Relaxed structures: Pm-3m TmTl(100) on Fm-3m MgS(100)

1 cell of TmTl(100) on 1 of MgS(100), with [001] along [011]; the film is strained by −1.2% and −1.2% in the plane and +2.7% along its normal. The learned potential PET-MAD placed the film on the substrate, for up to three pairs of terminations. DFT then relaxed up to 6 Å on each side of the interface, with the rest of the substrate held and the rest of the film rigid, and the same atoms of each slab alone.

The interface (7 Mg, 7 S, 4 Tl and 4 Tm atoms), relaxed in r2SCAN+rVV10:
22
Lattice="3.6629 0 0 0 3.6629 0 0 0 46.08" pbc="T T F"
S 1.83 1.828 7.075
Mg 3.66 3.662 7.258
Mg 1.831 1.831 9.686
S 3.662 3.66 9.766
Mg 0 0 12.33
S 1.831 1.831 12.33
S 0 0 14.92
Mg 1.831 1.831 14.92
Mg 0 0 17.51
S 1.831 1.831 17.51
S 0 0.001 20.126
Mg 1.832 1.832 20.1
S 1.832 1.834 22.684
Mg 0.001 0.002 22.795
Tm 1.833 1.833 25.328
Tl 0.004 0.002 27.299
Tm 1.837 1.832 29.219
Tl 0.009 3.661 31.225
Tm 1.841 1.83 33.128
Tl 0.015 0.003 35.126
Tm 1.842 1.83 37.037
Tl 0.011 3.658 38.842

The strained slab of Pm-3m TmTl(100) alone (4 Tl and 4 Tm atoms), relaxed in r2SCAN+rVV10:
8
Lattice="3.6629 0 0 0 3.6629 0 0 0 26.88" pbc="T T F"
Tm 1.857 1.82 6.898
Tl 0.026 3.652 8.645
Tm 1.857 1.821 10.64
Tl 0.026 3.652 12.589
Tm 1.858 1.821 14.492
Tl 0.032 3.657 16.49
Tm 1.859 1.821 18.401
Tl 0.027 3.65 20.205

The interface (7 Mg, 7 S, 4 Tl and 4 Tm atoms), relaxed in r2SCAN+rVV10:
22
Lattice="3.6629 0 0 0 3.6629 0 0 0 46.08" pbc="T T F"
S 1.83 1.828 6.866
Mg 3.66 3.662 7.049
Mg 1.831 1.831 9.477
S 3.662 3.66 9.557
Mg 0 0 12.121
S 1.831 1.831 12.121
S 0 0 14.711
Mg 1.831 1.831 14.711
Mg 0 0 17.301
S 1.831 1.831 17.301
S 3.662 0.002 19.893
Mg 1.83 1.833 19.92
Mg 3.661 0.003 22.461
S 1.83 1.834 22.521
Tl 1.847 1.86 25.606
Tm 0.015 0.028 27.375
Tl 1.847 1.859 29.35
Tm 0.016 0.029 31.34
Tl 1.847 1.861 33.243
Tm 0.014 0.028 35.218
Tl 1.847 1.86 37.298
Tm 0.011 0.022 39.145

The strained slab of Pm-3m TmTl(100) alone (4 Tl and 4 Tm atoms), relaxed in r2SCAN+rVV10:
8
Lattice="3.6629 0 0 0 3.6629 0 0 0 26.88" pbc="T T F"
Tl 1.851 1.863 6.738
Tm 0.02 0.032 8.463
Tl 1.853 1.864 10.437
Tm 0.02 0.033 12.404
Tl 1.851 1.864 14.307
Tm 0.018 0.032 16.282
Tl 1.851 1.864 18.362
Tm 0.016 0.025 20.209
